Relaxed crystal structures

CuFeS2 (I-42d), relaxed in HSE06:
{"group": "I-42d", "cell": {"a": 5.328, "c": 10.511}, "sites": [["Cu", "4a", 0, 0, 0], ["Fe", "4b", 0, 0, 0.5], ["S", "8d", 0.2578, 0.25, 0.125]]}

AgFeSe2 (P-4m2), relaxed in r2SCAN:
{"group": "P-4m2", "cell": {"a": 3.985, "c": 6.05}, "sites": [["Ag", "1c", 0.5, 0.5, 0.5], ["Fe", "1a", 0, 0, 0], ["Se", "2g", 0, 0.5, 0.2173]]}
